Relaxed structures: P63/mmc PtSb(10-11) on Fm-3m MnO(100)

3 cells of PtSb(10-11) on 4 of MnO(100), with [01-1-1] along [001]; the film is strained by −1.3% and −4.7% in the plane and +5.1% along its normal. The learned potential PET-MAD placed the film on the substrate, for up to three pairs of terminations. DFT then relaxed up to 6 Å on each side of the interface, with the rest of the substrate held and the rest of the film rigid, and the same atoms of each slab alone.

The interface (72 Mn, 72 O, 24 Pt and 24 Sb atoms), relaxed in r2SCAN+rVV10:
192
Lattice="6.2823 6.158 0 -6.2823 6.158 0 0 0 44.8" pbc="T T F"
Mn 0 2.577 6.981
O -1.571 4.116 6.981
O 1.571 4.116 6.981
Mn -3.141 5.656 6.981
Mn 0 5.656 6.981
Mn 3.141 5.656 6.981
O -4.712 7.195 6.981
O -1.571 7.195 6.981
O 1.571 7.195 6.981
O 4.712 7.195 6.981
Mn -3.141 8.735 6.981
Mn 0 8.735 6.981
Mn 3.141 8.735 6.981
O -1.571 10.274 6.981
O 1.571 10.274 6.981
Mn 0 11.814 6.981
O 0 2.639 9.18
Mn -1.571 4.179 9.18
Mn 1.571 4.179 9.18
O -3.141 5.718 9.18
O 0 5.718 9.18
O 3.141 5.718 9.18
Mn -4.712 7.258 9.18
Mn -1.571 7.258 9.18
Mn 1.571 7.258 9.18
Mn 4.712 7.258 9.18
O -3.141 8.797 9.18
O 0 8.797 9.18
O 3.141 8.797 9.18
Mn -1.571 10.337 9.18
Mn 1.571 10.337 9.18
O 0 11.876 9.18
Mn 0 2.702 11.378
O -1.571 4.242 11.378
O 1.571 4.242 11.378
Mn -3.141 5.781 11.378
Mn 0 5.781 11.378
Mn 3.141 5.781 11.378
O -4.712 7.321 11.378
O -1.571 7.321 11.378
O 1.571 7.321 11.378
O 4.712 7.321 11.378
Mn -3.141 8.86 11.378
Mn 0 8.86 11.378
Mn 3.141 8.86 11.378
O -1.571 10.4 11.378
O 1.571 10.4 11.378
Mn 0 11.939 11.378
O 0 2.765 13.577
Mn -1.571 4.304 13.577
Mn 1.571 4.304 13.577
O -3.141 5.844 13.577
O 0 5.844 13.577
O 3.141 5.844 13.577
Mn -4.712 7.383 13.577
Mn -1.571 7.383 13.577
Mn 1.571 7.383 13.577
Mn 4.712 7.383 13.577
O -3.141 8.923 13.577
O 0 8.923 13.577
O 3.141 8.923 13.577
Mn -1.571 10.462 13.577
Mn 1.571 10.462 13.577
O 0 12.002 13.577
Mn 0 2.828 15.775
O -1.571 4.367 15.775
O 1.571 4.367 15.775
Mn -3.141 5.907 15.775
Mn 0 5.907 15.775
Mn 3.141 5.907 15.775
O -4.712 7.446 15.775
O -1.571 7.446 15.775
O 1.571 7.446 15.775
O 4.712 7.446 15.775
Mn -3.141 8.986 15.775
Mn 0 8.986 15.775
Mn 3.141 8.986 15.775
O -1.571 10.525 15.775
O 1.571 10.525 15.775
Mn 0 12.065 15.775
O 0 2.891 17.973
Mn -1.571 4.43 17.973
Mn 1.571 4.43 17.973
O -3.141 5.97 17.973
O 0 5.97 17.973
O 3.141 5.97 17.973
Mn -4.712 7.509 17.973
Mn -1.571 7.509 17.973
Mn 1.571 7.509 17.973
Mn 4.712 7.509 17.973
O -3.141 9.049 17.973
O 0 9.049 17.973
O 3.141 9.049 17.973
Mn -1.571 10.588 17.973
Mn 1.571 10.588 17.973
O 0 12.127 17.973
Mn -0.001 2.957 20.17
O -1.576 4.494 20.154
O 1.573 4.496 20.17
Mn -0.009 6.029 20.173
Mn 3.149 6.023 20.18
Mn -3.131 6.05 20.178
O -4.71 7.574 20.168
O -1.567 7.572 20.165
O 1.571 7.579 20.214
O 4.705 7.568 20.157
Mn -3.138 9.116 20.181
Mn -0.019 9.114 20.175
Mn 3.156 9.111 20.175
O -1.568 10.649 20.161
O 1.571 10.663 20.248
Mn -0.01 12.204 20.174
O -0.005 3.013 22.322
O -3.17 6.077 22.346
O 0.009 6.099 22.335
Mn 1.555 7.631 22.331
O 0.038 9.188 22.337
O 3.113 9.171 22.334
Mn 1.555 10.733 22.326
O 0.02 12.244 22.338
Mn -1.563 4.575 22.36
Mn 1.568 4.563 22.351
O 3.129 6.092 22.353
Mn 4.716 7.638 22.364
Mn -4.715 7.66 22.354
Mn -1.567 7.657 22.385
O -3.142 9.169 22.351
Mn -1.57 10.723 22.392
O -4.71 4.62 24.261
O 1.546 7.636 24.308
O 1.533 1.589 24.412
O 1.528 4.514 24.398
Mn -3.126 3.093 24.547
O -1.562 4.593 24.47
O -1.567 7.665 24.482
O 4.724 7.668 24.47
O -1.536 10.735 24.495
Mn -0.057 3.067 24.609
Mn -3.095 6.105 24.607
Mn -0.021 6.166 24.645
Mn 3.184 6.228 24.618
Mn -3.108 9.239 24.649
Mn -0.016 12.289 24.646
Mn -0.009 9.221 24.666
Pt 1.737 5.076 26.616
Pt -4.554 7.093 26.639
Pt 1.758 9.184 26.786
Sb -2.153 3.017 27.752
Sb 4.053 5.08 27.774
Sb -2.222 7.105 27.771
Pt -0.551 9.172 28.133
Pt -0.534 0.947 28.183
Pt -0.525 5.083 28.181
Sb 1.226 7.085 28.237
Sb 1.196 3.014 28.267
Sb -5.066 5.1 28.258
Pt -2.799 9.173 29.631
Pt -2.806 5.046 29.656
Pt 3.472 7.142 29.658
Sb -0.467 0.968 30.965
Sb -0.463 5.063 30.963
Sb -0.458 9.172 30.95
Pt 1.272 3.013 31.223
Pt -5.009 5.082 31.251
Pt 1.273 7.107 31.251
Sb 3.023 5.064 31.445
Sb -3.257 7.123 31.443
Sb 3.006 9.174 31.47
Pt -0.944 3.015 32.791
Pt -0.944 7.12 32.791
Pt -0.945 11.226 32.791
Sb 1.359 3.014 34.142
Sb -4.924 5.066 34.142
Sb 1.359 7.119 34.142
Pt 3.105 5.068 34.397
Pt -3.177 7.12 34.397
Pt 3.105 9.173 34.397
Sb -1.463 5.067 34.598
Sb 4.82 7.12 34.598
Sb -1.463 9.172 34.598
Pt 0.854 0.956 35.939
Pt 0.854 5.062 35.939
Pt 0.854 9.167 35.939
Pt -1.528 5.061 37.267
Sb 3.151 5.063 37.294
Sb -3.132 7.115 37.294
Pt 4.754 7.114 37.267
Pt -1.528 9.167 37.267
Sb 3.151 9.168 37.294
Sb 0.236 3.01 37.743
Sb 0.236 7.116 37.743
Sb 0.235 11.221 37.743

The strained slab of P63/mmc PtSb(10-11) alone (24 Pt and 24 Sb atoms), relaxed in r2SCAN+rVV10:
48
Lattice="6.2823 6.158 0 -6.2823 6.158 0 0 0 24" pbc="T T F"
Pt 1.756 5.059 6.471
Pt -4.526 7.111 6.471
Pt 1.756 9.165 6.471
Sb -2.18 3.006 7.418
Sb 4.102 5.059 7.418
Sb -2.18 7.112 7.418
Sb 1.198 3.006 7.92
Sb -5.085 5.059 7.922
Sb 1.197 7.112 7.921
Pt -0.54 0.954 7.962
Pt -0.54 5.059 7.962
Pt -0.54 9.164 7.962
Pt 3.426 7.113 9.35
Pt -2.856 5.061 9.35
Pt -2.856 9.166 9.35
Sb -0.482 0.955 10.678
Sb -0.481 5.06 10.678
Sb -0.482 9.165 10.678
Pt 1.267 3.007 11.01
Pt -5.016 5.06 11.01
Pt 1.267 7.113 11.01
Sb 3.001 5.06 11.151
Sb -3.282 7.113 11.151
Sb 3.001 9.165 11.151
Pt -0.978 3.008 12.513
Pt -0.978 7.114 12.513
Pt -0.978 11.219 12.513
Sb 1.325 3.007 13.864
Sb -4.957 5.06 13.864
Sb 1.325 7.112 13.864
Pt 3.072 5.061 14.119
Pt -3.21 7.114 14.119
Pt 3.072 9.166 14.119
Sb -1.496 5.06 14.32
Sb 4.786 7.113 14.32
Sb -1.496 9.166 14.32
Pt 0.82 0.95 15.661
Pt 0.821 5.055 15.661
Pt 0.821 9.16 15.661
Pt -1.561 5.055 16.989
Sb 3.117 5.056 17.017
Sb -3.165 7.109 17.017
Pt 4.721 7.107 16.989
Pt -1.561 9.16 16.989
Sb 3.117 9.161 17.017
Sb 0.202 3.004 17.465
Sb 0.202 7.109 17.465
Sb 0.202 11.214 17.465

The interface (72 Mn, 72 O, 24 Pt and 24 Sb atoms), relaxed in r2SCAN+rVV10:
192
Lattice="6.2823 6.158 0 -6.2823 6.158 0 0 0 44.8" pbc="T T F"
Mn 0 2.577 6.742
O -1.571 4.116 6.742
O 1.571 4.116 6.742
Mn -3.141 5.656 6.742
Mn 0 5.656 6.742
Mn 3.141 5.656 6.742
O -4.712 7.195 6.742
O -1.571 7.195 6.742
O 1.571 7.195 6.742
O 4.712 7.195 6.742
Mn -3.141 8.735 6.742
Mn 0 8.735 6.742
Mn 3.141 8.735 6.742
O -1.571 10.274 6.742
O 1.571 10.274 6.742
Mn 0 11.814 6.742
O 0 2.639 8.94
Mn -1.571 4.179 8.94
Mn 1.571 4.179 8.94
O -3.141 5.718 8.94
O 0 5.718 8.94
O 3.141 5.718 8.94
Mn -4.712 7.258 8.94
Mn -1.571 7.258 8.94
Mn 1.571 7.258 8.94
Mn 4.712 7.258 8.94
O -3.141 8.797 8.94
O 0 8.797 8.94
O 3.141 8.797 8.94
Mn -1.571 10.337 8.94
Mn 1.571 10.337 8.94
O 0 11.876 8.94
Mn 0 2.702 11.139
O -1.571 4.242 11.139
O 1.571 4.242 11.139
Mn -3.141 5.781 11.139
Mn 0 5.781 11.139
Mn 3.141 5.781 11.139
O -4.712 7.321 11.139
O -1.571 7.321 11.139
O 1.571 7.321 11.139
O 4.712 7.321 11.139
Mn -3.141 8.86 11.139
Mn 0 8.86 11.139
Mn 3.141 8.86 11.139
O -1.571 10.4 11.139
O 1.571 10.4 11.139
Mn 0 11.939 11.139
O 0 2.765 13.337
Mn -1.571 4.304 13.337
Mn 1.571 4.304 13.337
O -3.141 5.844 13.337
O 0 5.844 13.337
O 3.141 5.844 13.337
Mn -4.712 7.383 13.337
Mn -1.571 7.383 13.337
Mn 1.571 7.383 13.337
Mn 4.712 7.383 13.337
O -3.141 8.923 13.337
O 0 8.923 13.337
O 3.141 8.923 13.337
Mn -1.571 10.462 13.337
Mn 1.571 10.462 13.337
O 0 12.002 13.337
Mn 0 2.828 15.536
O -1.571 4.367 15.536
O 1.571 4.367 15.536
Mn -3.141 5.907 15.536
Mn 0 5.907 15.536
Mn 3.141 5.907 15.536
O -4.712 7.446 15.536
O -1.571 7.446 15.536
O 1.571 7.446 15.536
O 4.712 7.446 15.536
Mn -3.141 8.986 15.536
Mn 0 8.986 15.536
Mn 3.141 8.986 15.536
O -1.571 10.525 15.536
O 1.571 10.525 15.536
Mn 0 12.065 15.536
O 0 2.891 17.734
Mn -1.571 4.43 17.734
Mn 1.571 4.43 17.734
O -3.141 5.97 17.734
O 0 5.97 17.734
O 3.141 5.97 17.734
Mn -4.712 7.509 17.734
Mn -1.571 7.509 17.734
Mn 1.571 7.509 17.734
Mn 4.712 7.509 17.734
O -3.141 9.049 17.734
O 0 9.049 17.734
O 3.141 9.049 17.734
Mn -1.571 10.588 17.734
Mn 1.571 10.588 17.734
O 0 12.127 17.734
Mn -0.005 2.949 19.942
O -1.562 4.496 19.926
Mn -3.141 6.035 19.93
Mn -0.003 6.034 19.934
Mn 3.162 6.04 19.933
O -4.712 7.575 19.936
O -1.568 7.572 19.916
O 4.719 7.572 19.927
Mn -3.136 9.113 19.931
Mn -0.002 9.121 19.937
Mn 3.156 9.116 19.931
O -1.568 10.649 19.934
O 1.571 10.657 19.949
Mn -0.006 12.199 19.943
O 1.573 4.498 19.967
O 1.574 7.579 19.986
O 0.002 3.017 22.108
Mn -1.582 4.558 22.117
Mn 1.589 4.575 22.101
O -3.146 6.085 22.087
O 0.04 6.098 22.089
O 3.142 6.102 22.09
Mn -4.713 7.645 22.108
Mn -1.572 7.649 22.096
Mn 1.611 7.642 22.104
O -3.15 9.19 22.093
O 0.027 9.161 22.09
O 3.145 9.152 22.083
Mn -1.587 10.732 22.135
Mn 1.586 10.712 22.109
O -0.013 12.245 22.109
Mn 4.688 7.642 22.174
O 1.604 4.622 24.101
O 1.615 7.672 24.072
O 1.589 10.726 24.13
O -1.557 4.606 24.191
O -4.709 7.676 24.163
O -1.563 7.665 24.172
O -1.557 10.718 24.2
Mn -0.017 3.092 24.319
Mn -0.021 6.172 24.304
Mn 6.27 6.157 24.319
O 4.711 7.664 24.277
Mn -0.011 9.222 24.309
Mn -3.143 6.186 24.353
Mn -3.139 9.189 24.373
Mn -3.148 3.122 24.487
Mn 3.134 6.105 24.505
Sb 0.881 3.614 27.001
Sb -5.388 5.702 27.006
Sb 0.824 7.741 26.961
Pt -3.626 3.598 27.308
Sb -1.989 5.665 27.314
Pt 2.647 5.712 27.291
Sb -1.993 9.815 27.339
Pt -3.592 7.745 27.424
Sb 4.255 7.731 27.437
Pt 0.281 1.577 28.756
Pt 0.31 5.668 28.76
Pt 0.31 9.81 28.757
Sb -3.696 3.633 30.111
Sb 2.589 5.686 30.109
Sb -3.72 7.741 30.133
Pt -2.015 5.697 30.154
Pt 4.293 7.74 30.248
Pt -2.008 9.781 30.168
Sb -0.227 7.737 30.529
Sb -0.227 3.647 30.557
Sb -0.225 11.833 30.56
Pt 2.138 3.645 31.902
Pt -4.14 5.676 31.903
Pt 2.118 7.738 31.894
Sb -1.823 5.687 33.221
Sb 4.459 7.74 33.221
Sb -1.823 9.793 33.221
Pt -0.105 3.634 33.447
Pt -0.105 7.74 33.447
Pt -0.105 11.845 33.447
Sb 1.638 5.686 33.724
Sb -4.644 7.739 33.724
Sb 1.638 9.791 33.724
Pt -2.319 3.631 35.07
Pt 3.963 5.684 35.07
Pt -2.319 7.737 35.07
Sb -0.028 3.625 36.388
Sb -0.028 7.731 36.388
Sb -0.028 11.836 36.388
Pt 1.704 5.676 36.534
Pt -4.578 7.728 36.534
Pt 1.704 9.781 36.534
Sb 3.301 3.625 37.018
Sb -2.981 5.678 37.018
Sb 3.301 7.73 37.018
Pt -0.631 1.572 37.88
Pt -0.631 5.677 37.88
Pt -0.631 9.783 37.88

The strained slab of P63/mmc PtSb(10-11) alone (24 Pt and 24 Sb atoms), relaxed in r2SCAN+rVV10:
48
Lattice="6.2823 6.158 0 -6.2823 6.158 0 0 0 24" pbc="T T F"
Sb 0.954 3.632 6.531
Sb -5.328 5.685 6.531
Sb 0.954 7.737 6.531
Sb -2.008 5.686 6.96
Sb 4.275 7.737 6.959
Sb -2.005 9.791 6.953
Pt -3.595 3.633 7.077
Pt 2.687 5.684 7.079
Pt -3.595 7.739 7.078
Pt 0.278 1.578 8.325
Pt 0.278 5.684 8.324
Pt 0.279 9.789 8.325
Sb 2.559 5.683 9.732
Sb -3.723 7.736 9.732
Sb 2.56 9.789 9.732
Pt -2.004 5.684 9.799
Pt 4.278 7.736 9.799
Pt -2.005 9.789 9.794
Sb -0.225 3.631 10.099
Sb -0.226 7.737 10.099
Sb -0.226 11.841 10.099
Pt 2.109 3.63 11.493
Pt -4.174 5.682 11.493
Pt 2.108 7.736 11.493
Sb -1.848 5.684 12.81
Sb 4.434 7.736 12.81
Sb -1.848 9.789 12.81
Pt -0.13 3.63 13.036
Pt -0.13 7.736 13.036
Pt -0.13 11.841 13.036
Sb 1.613 5.682 13.313
Sb -4.669 7.735 13.313
Sb 1.613 9.787 13.313
Pt -2.344 3.628 14.659
Pt 3.938 5.68 14.659
Pt -2.344 7.733 14.659
Sb -0.053 3.621 15.977
Sb -0.053 7.727 15.977
Sb -0.053 11.832 15.977
Pt 1.679 5.672 16.123
Pt -4.603 7.724 16.123
Pt 1.679 9.777 16.123
Sb 3.276 3.621 16.607
Sb -3.006 5.674 16.607
Sb 3.276 7.726 16.607
Pt -0.656 1.568 17.469
Pt -0.656 5.674 17.469
Pt -0.656 9.779 17.469
